Relaxed structures from a DFT study of the midpoint of the slip by 1/6[11-2] on (111) in a random fcc Ag0.75Mg0.25 alloy

They can include metastable forms and reference structures, such as a clean host or a free molecule. Learned potentials proposed many of the starting structures, and made any amorphous part.

The alloy (54 Ag and 18 Mg atoms), relaxed in r2SCAN with the slip held at 50% of its length:
72
Lattice="8.7611 -5.0582 0 0 10.1165 0 -0.7301 0.4215 14.3737" pbc="T T T"
Mg 5.085 3.855 1.246
Ag 5.111 -1.268 1.306
Ag 8.023 -1.283 1.348
Mg 3.663 1.186 1.326
Ag 6.559 1.249 1.282
Ag 2.173 3.743 1.348
Ag 8.031 3.73 1.339
Ag 0.718 6.284 1.364
Ag 3.617 6.342 1.352
Ag 6.537 6.301 1.357
Ag 2.175 8.856 1.36
Mg 0.564 1.201 1.46
Mg 5.167 -2.876 3.645
Ag 5.12 2.123 3.646
Ag 3.664 -0.453 3.742
Ag 6.58 -0.408 3.713
Ag 2.187 2.086 3.667
Ag 8.026 2.066 3.74
Ag 0.743 4.605 3.732
Mg 6.699 4.557 3.712
Ag 3.724 4.675 3.721
Mg 2.101 7.145 3.696
Ag 7.999 -2.956 3.785
Ag 0.753 9.671 3.759
Mg 3.635 2.824 5.988
Ag 6.513 -2.14 6.15
Ag 2.16 0.427 6.08
Ag 5.144 0.412 6.088
Ag 8.044 0.402 6.118
Ag 6.534 2.941 6.101
Ag 0.737 2.961 6.105
Ag 2.217 5.528 6.069
Ag 7.959 5.486 6.131
Ag 0.695 8.026 6.132
Mg 3.598 -1.983 6.238
Mg 5.061 5.448 6.163
Mg 0.741 1.243 8.382
Mg 2.184 3.946 8.414
Ag 8.056 -1.272 8.5
Ag 2.129 -1.229 8.546
Ag 5.113 -1.222 8.526
Ag 3.616 1.291 8.454
Ag 6.568 1.263 8.48
Ag 5.056 3.796 8.482
Ag 7.97 3.835 8.505
Ag 0.716 6.362 8.493
Ag 3.647 6.38 8.528
Mg 6.5 -3.745 8.612
Ag 5.146 2.106 10.839
Ag 8.14 -2.979 10.878
Ag 5.152 -2.893 10.922
Ag 3.632 -0.452 10.858
Ag 6.626 -0.421 10.898
Mg 2.331 2.044 10.884
Ag 8.036 2.079 10.862
Ag 0.821 4.585 10.883
Ag 6.594 4.655 10.888
Ag 2.178 7.14 10.906
Mg 3.765 4.742 10.951
Mg 0.67 9.586 10.954
Mg 5.011 0.432 13.205
Ag 6.569 2.965 13.227
Ag 8.046 -4.603 13.305
Ag 6.62 -2.055 13.272
Ag 2.166 0.402 13.252
Mg 8.067 0.497 13.267
Mg 0.793 2.923 13.292
Ag 3.684 2.951 13.254
Ag 2.212 5.453 13.292
Ag 5.168 5.533 13.263
Ag 0.722 7.992 13.305
Ag 3.637 8.005 13.26

The alloy (54 Ag and 18 Mg atoms), relaxed in r2SCAN with the slip held at 50% of its length:
72
Lattice="8.7611 -5.0582 0 0 10.1165 0 0 -0.843 14.3815" pbc="T T T"
Ag 7.316 -4.206 1.242
Ag 5.843 -1.702 1.243
Ag 8.76 -1.68 1.237
Ag 7.238 0.843 1.206
Ag 8.725 3.31 1.226
Mg 5.833 3.463 1.159
Ag 1.424 5.87 1.238
Ag 2.911 -1.721 1.269
Ag 2.913 3.321 1.274
Ag 4.356 5.895 1.251
Mg 1.341 0.736 1.384
Mg 4.359 0.777 1.351
Mg 2.845 5.887 3.645
Mg 5.891 6.003 3.606
Ag 4.389 -1.687 3.725
Ag 7.329 -1.679 3.72
Ag 2.899 0.845 3.706
Ag 5.867 0.828 3.704
Mg 7.415 3.237 3.712
Ag 1.471 3.332 3.704
Ag 4.473 3.409 3.686
Ag 0.019 5.849 3.707
Ag 1.458 8.447 3.696
Ag 8.708 -4.238 3.787
Mg 4.367 1.566 6.001
Ag 2.95 4.265 6.039
Ag 7.239 -3.41 6.138
Ag 5.867 -0.862 6.096
Ag 2.88 -0.841 6.069
Ag 1.461 1.702 6.104
Ag 7.277 1.67 6.11
Ag 0.018 4.197 6.106
Mg 5.797 4.191 6.132
Ag 8.69 4.216 6.124
Ag 1.431 6.768 6.085
Mg 4.321 6.869 6.21
Mg 1.472 -0.019 8.374
Mg 2.914 2.684 8.408
Ag 5.835 -2.493 8.512
Ag 4.346 0.028 8.456
Ag 7.301 -0.002 8.47
Ag 0.023 2.521 8.486
Ag 5.789 2.536 8.47
Ag 8.708 2.574 8.491
Ag 1.448 5.101 8.466
Ag 4.376 5.108 8.505
Ag 2.858 7.623 8.524
Mg 7.229 5.104 8.601
Ag 5.872 0.846 10.829
Ag 0.009 5.878 10.834
Ag 4.35 -1.714 10.851
Ag 7.358 -1.688 10.87
Ag 0.107 0.816 10.857
Mg 3.06 0.778 10.895
Ag 1.557 3.315 10.864
Ag 7.32 3.391 10.881
Mg 4.498 3.466 10.941
Ag 2.914 5.872 10.882
Ag 5.875 5.961 10.914
Mg 1.41 8.33 10.946
Ag 7.354 -3.313 13.245
Mg 5.775 -0.857 13.153
Ag 7.295 1.683 13.211
Mg 0.044 4.3 13.219
Ag 2.903 -0.837 13.313
Mg 1.496 1.662 13.291
Ag 4.4 1.671 13.275
Ag 2.932 4.189 13.27
Ag 5.877 4.274 13.255
Ag 1.471 6.736 13.269
Ag 4.372 6.752 13.26
Ag 0.014 9.291 13.268

The alloy (54 Ag and 18 Mg atoms), relaxed in r2SCAN with the slip held at 50% of its length:
72
Lattice="8.7611 -5.0582 0 0 10.1165 0 0.7301 0.4215 14.3888" pbc="T T T"
Ag 5.833 -1.659 1.169
Ag 8.751 -1.709 1.234
Ag 7.252 0.834 1.157
Ag 8.752 3.305 1.233
Mg 5.84 3.433 1.155
Ag 4.352 5.913 1.237
Ag 7.288 5.894 1.247
Mg 4.345 0.787 1.286
Ag 2.924 3.322 1.262
Ag 1.443 5.851 1.252
Ag 2.906 8.409 1.266
Mg 1.331 0.759 1.375
Ag 5.857 1.684 3.533
Mg 5.871 6.799 3.491
Ag 4.391 -0.886 3.631
Ag 7.284 -0.848 3.605
Ag 8.742 1.637 3.624
Ag 2.944 1.704 3.629
Mg 7.455 4.14 3.61
Ag 1.455 4.184 3.61
Ag 4.468 4.267 3.608
Ag 8.726 -3.374 3.688
Mg 2.813 6.717 3.657
Ag 1.515 9.267 3.679
Mg 5.062 2.82 5.949
Ag 3.597 0.402 6.048
Ag 7.975 -2.122 6.13
Ag 0.654 0.412 6.109
Ag 6.592 0.431 6.053
Ag 8.002 2.939 6.088
Ag 2.167 2.964 6.079
Ag 0.761 5.473 6.074
Ag 3.715 5.531 6.052
Ag 2.163 8.016 6.138
Mg 5.058 -1.988 6.168
Mg 6.551 5.454 6.158
Mg 2.197 1.234 8.348
Ag 5.07 1.291 8.422
Ag 8.036 1.263 8.449
Mg 3.643 3.941 8.394
Ag 3.596 -1.235 8.522
Ag 6.565 -1.219 8.482
Ag 0.756 3.791 8.473
Ag 6.51 3.794 8.455
Ag 2.18 6.355 8.474
Ag 5.111 6.382 8.503
Ag 0.67 8.9 8.495
Mg 7.964 -3.734 8.606
Ag 5.085 -0.449 10.826
Ag 8.095 -0.425 10.849
Ag 0.843 2.076 10.85
Ag 6.603 2.113 10.802
Ag 0.736 7.14 10.833
Ag 6.603 -2.886 10.905
Mg 2.136 -0.525 10.943
Mg 3.79 2.04 10.873
Ag 2.288 4.577 10.86
Mg 5.226 4.736 10.935
Ag 8.045 4.661 10.875
Ag 3.641 7.135 10.884
Mg 6.508 0.42 13.106
Ag 5.095 -2.096 13.245
Ag 8.086 -2.054 13.231
Ag 8.029 2.952 13.199
Mg 0.78 5.557 13.219
Ag 0.74 0.435 13.276
Ag 3.628 0.426 13.288
Mg 2.233 2.925 13.283
Ag 5.133 2.946 13.254
Ag 3.662 5.451 13.273
Ag 6.6 5.539 13.256
Ag 2.2 7.99 13.275

The alloy (54 Ag and 18 Mg atoms), relaxed in r2SCAN with the slip held at 50% of its length:
72
Lattice="8.7611 -5.0582 0 0 10.1165 0 -0.7301 0.4215 14.3788" pbc="T T T"
Mg 5.838 3.425 1.149
Ag 5.833 -1.663 1.184
Ag 7.242 0.84 1.177
Ag 2.922 3.321 1.249
Ag -0.009 3.36 1.23
Ag 1.444 5.852 1.221
Ag 4.368 5.904 1.229
Ag 7.277 5.895 1.242
Ag -0.009 8.363 1.211
Ag 2.915 8.419 1.245
Mg 1.324 0.752 1.333
Mg 4.351 0.788 1.307
Mg 5.892 -3.293 3.537
Ag 7.296 -0.828 3.612
Ag -0.031 1.685 3.641
Ag 2.912 1.681 3.607
Ag 5.836 1.706 3.592
Mg 7.442 4.131 3.582
Ag 1.476 4.191 3.601
Ag 4.472 4.25 3.62
Ag -0.008 6.691 3.601
Mg 2.832 6.71 3.559
Ag 1.5 9.244 3.636
Ag 4.383 -0.876 3.664
Ag 2.999 5.116 5.933
Ag 2.853 0.04 6.016
Ag 5.845 -0.015 6
Mg 4.333 2.448 5.994
Ag 7.276 2.501 5.98
Ag 1.43 2.56 5.963
Ag 0.015 5.038 6.006
Ag 1.424 7.573 5.991
Ag -0.04 10.087 5.952
Ag 7.237 -2.578 6.053
Mg 4.298 -2.398 6.14
Mg 5.865 5.02 6.059
Mg 0.741 1.224 8.308
Mg 2.192 3.914 8.303
Ag 6.556 1.284 8.439
Ag 7.974 3.851 8.433
Ag 8.064 -1.267 8.459
Ag 5.112 -1.198 8.509
Ag 3.61 1.294 8.47
Ag 5.073 3.808 8.46
Ag 3.638 6.345 8.491
Ag 0.699 6.36 8.466
Ag 2.167 8.848 8.461
Mg 6.473 -3.701 8.608
Ag 8.148 -2.982 10.831
Ag 3.607 -0.452 10.83
Ag 6.639 -0.421 10.847
Ag 5.142 2.113 10.813
Ag 8.035 2.088 10.816
Ag 0.837 4.576 10.823
Ag 6.598 4.661 10.849
Ag 5.136 -2.888 10.903
Mg 2.319 2.051 10.858
Mg 3.761 4.73 10.915
Ag 2.184 7.133 10.859
Mg 0.686 9.584 10.886
Mg 5.045 0.415 13.112
Ag 8.044 -4.622 13.246
Ag 6.627 -2.056 13.224
Mg 8.076 0.503 13.203
Ag 3.67 2.942 13.24
Ag 6.571 2.951 13.189
Ag 2.204 5.45 13.246
Ag 5.148 5.53 13.234
Ag 0.743 7.997 13.24
Ag 3.636 8.016 13.237
Ag 2.166 0.431 13.264
Mg 0.766 2.936 13.257

The alloy (54 Ag and 18 Mg atoms), relaxed in r2SCAN with the slip held at 50% of its length:
72
Lattice="8.7611 -5.0582 0 0 10.1165 0 0 -0.843 14.3695" pbc="T T T"
Ag 7.244 0.84 1.148
Mg 5.84 3.425 1.14
Ag 7.282 -4.222 1.236
Ag 2.91 -1.697 1.234
Ag 5.831 -1.657 1.169
Ag 2.923 3.321 1.239
Ag 8.747 3.301 1.207
Ag 0 3.356 1.229
Ag 1.449 5.853 1.217
Ag 4.367 5.91 1.226
Mg 1.319 0.75 1.324
Mg 4.344 0.784 1.281
Mg 5.899 -3.291 3.515
Ag 5.844 1.708 3.546
Ag 1.486 -0.873 3.63
Ag 4.389 -0.885 3.636
Ag 7.305 -0.825 3.584
Ag 8.757 1.64 3.592
Ag 2.899 1.667 3.581
Mg 7.44 4.144 3.596
Ag 1.477 4.182 3.605
Ag 4.458 4.258 3.607
Mg 2.833 6.71 3.568
Ag 8.736 -3.375 3.659
Mg 4.358 2.414 5.884
Ag 8.697 -5.041 6.015
Ag 7.239 -2.561 6.024
Ag 2.881 0.005 5.973
Ag 5.868 -0.012 5.96
Ag 1.462 2.541 6.006
Ag 7.27 2.528 5.965
Ag 0.016 5.045 5.971
Mg 5.802 5.025 6.048
Ag 2.95 5.092 5.963
Ag 1.429 7.602 5.994
Mg 4.324 -2.424 6.13
Mg 1.451 0.821 8.307
Ag 7.312 0.846 8.323
Ag 4.352 0.867 8.321
Mg 2.9 3.514 8.348
Ag 2.869 -1.629 8.421
Ag 5.835 -1.638 8.405
Ag 5.789 3.337 8.359
Ag 0.02 3.381 8.365
Ag 8.704 3.419 8.363
Ag 4.388 5.929 8.424
Ag 1.451 5.966 8.355
Mg 7.226 -4.166 8.512
Ag 4.363 -1.742 10.813
Ag 7.363 -1.698 10.831
Ag 0.1 0.82 10.836
Mg 3.081 0.774 10.818
Ag 5.886 0.873 10.758
Ag 1.546 3.294 10.819
Ag 7.314 3.433 10.815
Ag 0.006 5.88 10.79
Ag 2.898 5.851 10.843
Mg 1.412 8.342 10.84
Mg 4.493 3.466 10.911
Ag 5.868 5.957 10.911
Mg 5.775 -0.838 13.075
Ag 7.356 -3.319 13.224
Ag 2.896 -0.834 13.235
Mg 1.504 1.662 13.237
Ag 4.404 1.676 13.212
Ag 7.302 1.692 13.151
Ag 2.932 4.182 13.235
Mg 0.047 4.299 13.186
Ag 5.877 4.26 13.231
Ag 1.47 6.741 13.217
Ag 4.362 6.749 13.223
Ag 0.011 9.282 13.229

The alloy (54 Ag and 18 Mg atoms), relaxed in r2SCAN with the slip held at 50% of its length:
72
Lattice="8.7611 -5.0582 0 0 10.1165 0 0.7301 0.4215 14.3864" pbc="T T T"
Ag 5.845 -1.654 1.146
Ag 7.248 0.841 1.119
Mg 5.83 3.428 1.093
Ag 8.749 -1.698 1.188
Ag 2.92 3.315 1.219
Ag 8.745 3.304 1.198
Ag 1.444 5.852 1.216
Ag 4.375 5.908 1.223
Ag 7.27 5.893 1.183
Mg 1.314 0.748 1.312
Mg 4.353 0.784 1.263
Ag 2.927 8.417 1.254
Ag 5.853 1.707 3.522
Mg 5.897 6.828 3.487
Ag 8.73 -3.375 3.627
Ag 4.397 -0.88 3.626
Ag 7.308 -0.823 3.561
Ag 8.758 1.643 3.589
Ag 2.904 1.666 3.56
Mg 7.434 4.146 3.567
Ag 1.475 4.179 3.585
Ag 4.455 4.248 3.583
Mg 2.829 6.707 3.566
Ag 1.486 9.245 3.624
Mg 4.368 2.403 5.867
Ag 2.946 5.097 5.941
Ag 7.237 -2.559 5.992
Ag 2.889 -0.002 5.96
Ag 5.869 -0.011 5.95
Ag 8.778 -0.017 5.962
Ag 1.466 2.536 5.97
Ag 7.27 2.53 5.953
Mg 5.795 5.033 6.014
Ag 8.694 5.073 5.992
Ag 1.428 7.603 6.002
Mg 4.319 7.707 6.113
Ag 8.791 -1.696 8.336
Mg 1.473 0.808 8.257
Ag 7.294 0.843 8.307
Ag 4.341 0.867 8.33
Ag 5.786 3.388 8.333
Mg 2.916 3.515 8.3
Ag 5.831 -1.642 8.382
Ag 8.705 3.415 8.361
Ag 1.449 5.94 8.357
Ag 4.371 5.955 8.396
Mg 7.232 5.963 8.471
Ag 2.87 8.466 8.458
Ag 8.883 -3.404 10.72
Ag 7.375 -0.857 10.697
Ag 8.728 1.632 10.694
Ag 5.86 1.715 10.667
Ag 7.323 4.238 10.736
Ag 4.396 -0.846 10.787
Mg 3.045 1.613 10.776
Ag 1.555 4.152 10.755
Mg 4.513 4.34 10.838
Ag 2.908 6.715 10.806
Ag 5.88 6.821 10.776
Mg 1.386 9.132 10.858
Mg 6.501 0.402 13.047
Ag 5.118 -2.105 13.241
Ag 8.066 -2.059 13.17
Ag 0.724 0.439 13.22
Ag 5.115 2.898 13.195
Ag 8.051 2.947 13.152
Ag 6.57 5.495 13.168
Mg 0.8 5.594 13.15
Ag 3.61 0.43 13.28
Mg 2.219 2.959 13.26
Ag 3.673 5.469 13.27
Ag 2.248 8.025 13.268

The alloy (54 Ag and 18 Mg atoms), relaxed in r2SCAN with the slip held at 50% of its length:
72
Lattice="8.7623 -5.0589 0 0 10.1178 0 -0.7302 0.4216 14.3887" pbc="T T T"
Mg 5.192 -1.355 1.308
Ag 8.06 -1.265 1.342
Mg 3.637 1.295 1.279
Ag 2.188 3.745 1.289
Ag 5.094 3.778 1.265
Ag 0.753 6.312 1.341
Ag 3.646 6.316 1.33
Ag 6.547 6.276 1.343
Ag 2.225 -1.246 1.377
Mg 0.608 1.225 1.43
Ag 6.565 1.249 1.355
Ag 8.032 3.752 1.357
Ag 7.98 -2.946 3.727
Ag 6.546 -0.402 3.731
Ag 2.228 2.084 3.704
Mg 5.183 2.138 3.678
Mg 8.171 2.108 3.748
Ag 0.745 4.626 3.691
Ag 3.65 4.612 3.69
Ag 6.555 4.6 3.695
Ag 2.221 7.155 3.732
Ag 5.097 7.161 3.734
Ag 0.724 -0.406 3.757
Mg 3.565 -0.479 3.865
Mg 0.625 3.032 6.005
Mg 7.919 5.381 6.041
Ag 3.637 -2.087 6.149
Ag 6.548 -2.117 6.116
Ag 5.083 0.447 6.106
Ag 8.011 0.446 6.106
Ag 6.561 2.925 6.098
Mg 3.669 2.989 6.07
Ag 2.16 5.468 6.091
Ag 5.069 5.474 6.09
Ag 0.757 8.046 6.137
Ag 2.123 0.532 6.205
Ag 5.138 -1.261 8.49
Ag 8.039 -1.283 8.493
Ag 2.193 -1.238 8.546
Ag 6.596 1.267 8.495
Ag 5.086 3.776 8.466
Ag 8.04 3.808 8.531
Ag 0.712 6.349 8.485
Ag 3.645 6.342 8.463
Ag 6.55 6.298 8.486
Mg 3.736 1.184 8.552
Mg 0.633 1.255 8.558
Mg 2.174 3.946 8.589
Ag 2.196 2.101 10.844
Mg 5.01 7.223 10.8
Ag 7.963 -2.991 10.92
Ag 3.662 -0.411 10.916
Ag 6.572 -0.44 10.896
Ag 5.155 2.094 10.852
Ag 8.046 2.11 10.898
Ag 0.703 4.618 10.891
Mg 6.542 4.58 10.881
Ag 3.673 4.658 10.861
Ag 2.163 7.129 10.869
Mg 0.826 -0.471 11.006
Mg 3.829 3.008 13.133
Mg 0.784 2.964 13.192
Ag 5.157 5.545 13.217
Ag 3.631 8.012 13.248
Ag 8.054 -4.605 13.305
Mg 6.519 -2.066 13.338
Ag 5.124 0.45 13.279
Ag 8.049 0.411 13.274
Ag 2.233 0.468 13.317
Ag 6.644 2.959 13.28
Ag 2.228 5.461 13.256
Ag 0.759 8.007 13.306

The alloy (54 Ag and 18 Mg atoms), relaxed in r2SCAN with the slip held at 50% of its length:
72
Lattice="8.7623 -5.0589 0 0 10.1178 0 0 -0.8432 14.3837" pbc="T T T"
Ag 7.292 -4.245 1.243
Ag 8.751 -1.703 1.205
Mg 4.376 0.907 1.246
Ag 2.925 3.335 1.152
Ag 5.851 3.365 1.202
Ag 1.486 5.866 1.249
Mg 5.867 -1.758 1.322
Ag 2.96 -1.66 1.305
Mg 1.362 0.797 1.35
Ag 7.298 0.805 1.292
Ag 4.374 5.881 1.252
Ag 0.007 8.376 1.264
Ag 4.374 3.344 3.647
Ag 1.481 3.355 3.627
Ag 8.708 -4.229 3.732
Ag 7.319 -1.67 3.73
Ag 2.967 0.804 3.709
Mg 5.926 0.834 3.723
Ag 7.269 3.338 3.68
Mg 0.137 5.925 3.717
Ag 2.94 5.896 3.721
Ag 5.826 5.922 3.709
Ag 1.442 8.478 3.723
Mg 4.277 -1.745 3.866
Mg 1.353 1.777 5.973
Mg 8.649 4.11 6.027
Ag 7.277 -3.389 6.106
Ag 5.819 -0.829 6.101
Ag 8.752 -0.81 6.088
Mg 4.396 1.731 6.062
Ag 7.295 1.662 6.095
Ag 2.885 4.199 6.069
Ag 5.791 4.208 6.06
Ag 1.486 6.793 6.112
Ag 4.363 6.757 6.138
Ag 2.858 -0.732 6.203
Ag 4.37 5.071 8.448
Ag 5.865 -2.531 8.473
Mg 1.371 -0.011 8.53
Ag 7.328 0.007 8.488
Ag 0.004 2.513 8.47
Ag 5.813 2.51 8.459
Ag 7.275 5.028 8.465
Ag 1.443 5.093 8.469
Ag 0.012 7.607 8.52
Ag 2.928 7.616 8.535
Mg 4.473 -0.084 8.551
Mg 2.898 2.68 8.57
Ag 2.93 0.835 10.83
Ag 4.399 3.391 10.847
Mg 5.727 5.952 10.781
Ag 8.713 -4.266 10.874
Ag 4.395 -1.678 10.926
Ag 7.3 -1.704 10.866
Ag 5.878 0.822 10.863
Mg 7.27 3.316 10.873
Ag 1.428 3.356 10.867
Ag 0.013 5.911 10.89
Ag 2.894 5.878 10.863
Mg 1.565 8.387 10.997
Mg 4.518 1.759 13.139
Mg 7.309 -3.377 13.223
Mg 1.506 1.705 13.176
Ag 2.945 4.224 13.216
Ag 5.871 4.276 13.218
Ag 2.954 -0.765 13.331
Ag 5.867 -0.846 13.294
Ag 7.349 1.686 13.26
Ag 0.014 4.209 13.251
Ag 1.495 6.751 13.299
Ag 4.397 6.767 13.284
Ag 0.025 9.282 13.271

The alloy (54 Ag and 18 Mg atoms), relaxed in r2SCAN with the slip held at 50% of its length:
72
Lattice="8.7623 -5.0589 0 0 10.1178 0 0.7302 0.4216 14.3942" pbc="T T T"
Ag 8.768 -1.709 1.175
Mg 4.385 0.86 1.184
Ag 2.94 3.313 1.167
Ag 8.748 3.343 1.247
Ag 5.854 3.367 1.22
Ag 1.475 5.887 1.195
Ag 4.382 5.878 1.23
Mg 5.864 -1.761 1.32
Mg 1.362 0.812 1.304
Ag 7.297 0.808 1.257
Ag 7.287 5.893 1.255
Ag 2.948 8.45 1.274
Ag 1.453 4.219 3.525
Ag 8.756 -3.327 3.63
Ag 7.284 -0.826 3.629
Ag 2.966 1.649 3.601
Mg 5.898 1.705 3.583
Mg 8.897 1.693 3.625
Ag 4.38 4.177 3.613
Ag 2.945 6.703 3.597
Ag 1.444 9.275 3.594
Ag 7.313 4.215 3.659
Ag 5.829 6.742 3.669
Mg 4.262 -0.916 3.834
Mg 2.096 3.032 5.929
Mg 0.598 0.304 5.982
Ag 8.01 -2.12 6.098
Ag 6.522 0.431 6.061
Ag 8.006 2.894 6.081
Mg 5.163 3.038 6.063
Ag 0.706 5.473 6.068
Ag 3.628 5.482 6.077
Ag 6.534 5.5 6.115
Ag 2.197 8.037 6.06
Ag 5.104 -2.088 6.157
Ag 3.597 0.552 6.186
Ag 8.017 -3.818 8.471
Ag 6.604 -1.264 8.476
Ag 3.642 -1.241 8.511
Mg 5.204 1.18 8.531
Mg 2.096 1.251 8.501
Ag 8.054 1.262 8.465
Ag 0.748 3.779 8.453
Ag 6.547 3.775 8.466
Ag 5.1 6.343 8.471
Ag 2.169 6.359 8.454
Ag 0.73 8.865 8.489
Mg 3.632 3.947 8.56
Mg 6.462 -2.902 10.79
Ag 3.66 2.095 10.811
Ag 5.121 -0.416 10.902
Ag 8.037 -0.439 10.854
Ag 0.686 2.064 10.863
Ag 6.608 2.084 10.851
Ag 2.166 4.624 10.857
Mg 7.998 4.581 10.872
Ag 5.128 4.653 10.852
Ag 3.622 7.143 10.862
Ag 0.737 7.178 10.87
Mg 2.287 -0.466 10.971
Mg 5.252 3.022 13.137
Mg 8.041 -2.11 13.227
Mg 2.246 2.976 13.164
Ag 0.743 5.472 13.23
Ag 3.682 5.48 13.225
Ag 6.607 5.54 13.227
Ag 5.126 -2.083 13.274
Ag 0.747 0.44 13.258
Ag 6.6 0.412 13.268
Ag 3.675 0.491 13.304
Ag 8.075 2.952 13.259
Ag 2.217 8.02 13.275

The alloy (54 Ag and 18 Mg atoms), relaxed in r2SCAN with the slip held at 50% of its length:
72
Lattice="8.7623 -5.0589 0 0 10.1178 0 -0.7302 0.4216 14.3927" pbc="T T T"
Ag 2.934 3.315 1.149
Mg 4.385 0.871 1.177
Ag 0.007 3.352 1.18
Ag 5.847 3.358 1.178
Ag 1.484 5.884 1.201
Ag 4.38 5.885 1.216
Ag 7.275 5.89 1.209
Ag -0.001 8.393 1.238
Mg 5.87 -1.754 1.309
Ag 2.947 -1.656 1.271
Mg 1.359 0.798 1.29
Ag 7.3 0.806 1.261
Ag 1.468 4.206 3.536
Ag 1.449 -0.829 3.636
Ag -0.051 1.693 3.588
Ag 2.957 1.669 3.591
Mg 5.909 1.714 3.591
Ag 4.387 4.178 3.572
Ag 7.294 4.184 3.57
Mg 0.143 6.743 3.624
Ag 2.958 6.73 3.597
Ag 5.833 6.729 3.641
Ag 7.281 -0.821 3.656
Mg 4.274 -0.887 3.793
Mg 1.348 2.619 5.832
Ag 2.895 5.047 5.948
Mg -0.099 10.007 5.912
Ag 4.382 -2.525 6.029
Ag 7.283 -2.544 6.026
Ag 5.79 0.039 6.019
Ag 7.303 2.511 5.985
Mg 4.395 2.579 6.003
Ag 5.803 5.04 5.984
Ag -0.018 5.095 6.017
Ag 1.508 7.606 6.021
Ag 2.81 0.122 6.091
Ag 3.626 6.346 8.425
Ag 5.15 -1.283 8.456
Ag 8.054 -1.273 8.459
Ag 2.188 -1.239 8.513
Mg 0.624 1.264 8.479
Ag 6.6 1.281 8.46
Ag 5.082 3.777 8.453
Ag 8.036 3.813 8.494
Mg 2.192 3.941 8.475
Ag 6.532 6.285 8.462
Ag 0.709 6.37 8.468
Mg 3.75 1.158 8.558
Ag 7.984 -3.001 10.85
Ag 6.576 -0.44 10.841
Ag 2.196 2.104 10.78
Ag 5.149 2.085 10.842
Ag 0.715 4.624 10.834
Ag 3.657 4.654 10.817
Mg 5.003 7.211 10.763
Ag 3.665 -0.422 10.906
Ag 8.041 2.117 10.877
Mg 6.533 4.576 10.865
Ag 2.167 7.148 10.859
Mg 0.826 -0.458 10.956
Mg 0.783 2.977 13.147
Mg 3.785 3.023 13.109
Ag 8.048 -4.625 13.241
Mg 6.581 -2.106 13.208
Ag 8.052 0.407 13.228
Ag 2.22 5.48 13.209
Ag 5.138 5.542 13.194
Ag 3.668 -2.082 13.267
Ag 5.145 0.417 13.265
Ag 2.215 0.496 13.29
Ag 6.616 2.946 13.251
Ag 0.761 8.02 13.27

The alloy (54 Ag and 18 Mg atoms), relaxed in r2SCAN with the slip held at 50% of its length:
72
Lattice="8.7623 -5.0589 0 0 10.1178 0 0 -0.8432 14.3799" pbc="T T T"
Ag 7.28 -4.229 1.202
Ag 7.299 0.808 1.25
Mg 4.377 0.87 1.171
Ag 2.934 3.317 1.152
Ag 0.006 3.352 1.181
Ag 5.851 3.362 1.173
Ag 1.488 5.884 1.186
Ag 4.382 5.886 1.191
Ag 0.006 8.393 1.222
Mg 5.863 -1.752 1.293
Ag 2.943 -1.661 1.255
Mg 1.357 0.795 1.29
Ag 1.467 4.198 3.541
Ag 5.829 -3.387 3.616
Ag 8.72 -3.364 3.597
Ag 1.453 -0.824 3.635
Ag 7.275 -0.824 3.629
Ag 2.95 1.668 3.592
Mg 5.912 1.712 3.576
Ag 4.383 4.182 3.562
Ag 7.298 4.184 3.566
Mg 0.146 6.746 3.603
Ag 2.955 6.728 3.584
Mg 4.277 -0.887 3.78
Mg 8.66 -5.155 5.919
Mg 1.351 2.612 5.893
Ag 2.882 5.045 5.947
Ag 4.37 -2.515 6.016
Ag 7.275 -2.541 5.989
Ag 5.815 0.015 6.024
Ag 8.741 0.034 5.976
Ag 7.293 2.502 5.973
Mg 4.398 2.562 5.97
Ag 5.8 5.044 5.953
Ag 1.488 7.627 5.999
Ag 2.851 0.128 6.107
Ag 7.308 -4.248 8.331
Ag 0.01 3.364 8.345
Ag 5.811 3.382 8.344
Ag 4.357 5.921 8.309
Ag 2.932 -1.664 8.392
Ag 5.873 -1.737 8.397
Ag 7.308 0.846 8.394
Ag 8.753 3.374 8.403
Ag 1.428 5.955 8.355
Mg 1.386 0.81 8.509
Mg 4.482 0.755 8.481
Mg 2.894 3.564 8.474
Mg 5.728 5.971 10.711
Ag 7.328 -1.707 10.843
Ag 2.94 0.85 10.843
Ag 1.433 3.326 10.82
Mg 7.247 3.281 10.83
Ag 4.396 3.37 10.803
Ag 0.034 5.912 10.849
Ag 2.908 5.892 10.806
Mg 1.542 8.443 10.849
Ag 8.662 -4.291 10.863
Ag 4.389 -1.64 10.852
Ag 5.905 0.792 10.868
Mg 4.52 1.767 13.115
Mg 7.304 -3.374 13.197
Mg 1.506 1.714 13.151
Ag 7.353 1.678 13.235
Ag 0.024 4.205 13.215
Ag 2.95 4.219 13.178
Ag 5.875 4.282 13.16
Ag 1.497 6.765 13.217
Ag 4.396 6.779 13.215
Ag 0.021 9.277 13.218
Ag 5.867 -0.86 13.255
Ag 2.936 -0.781 13.269
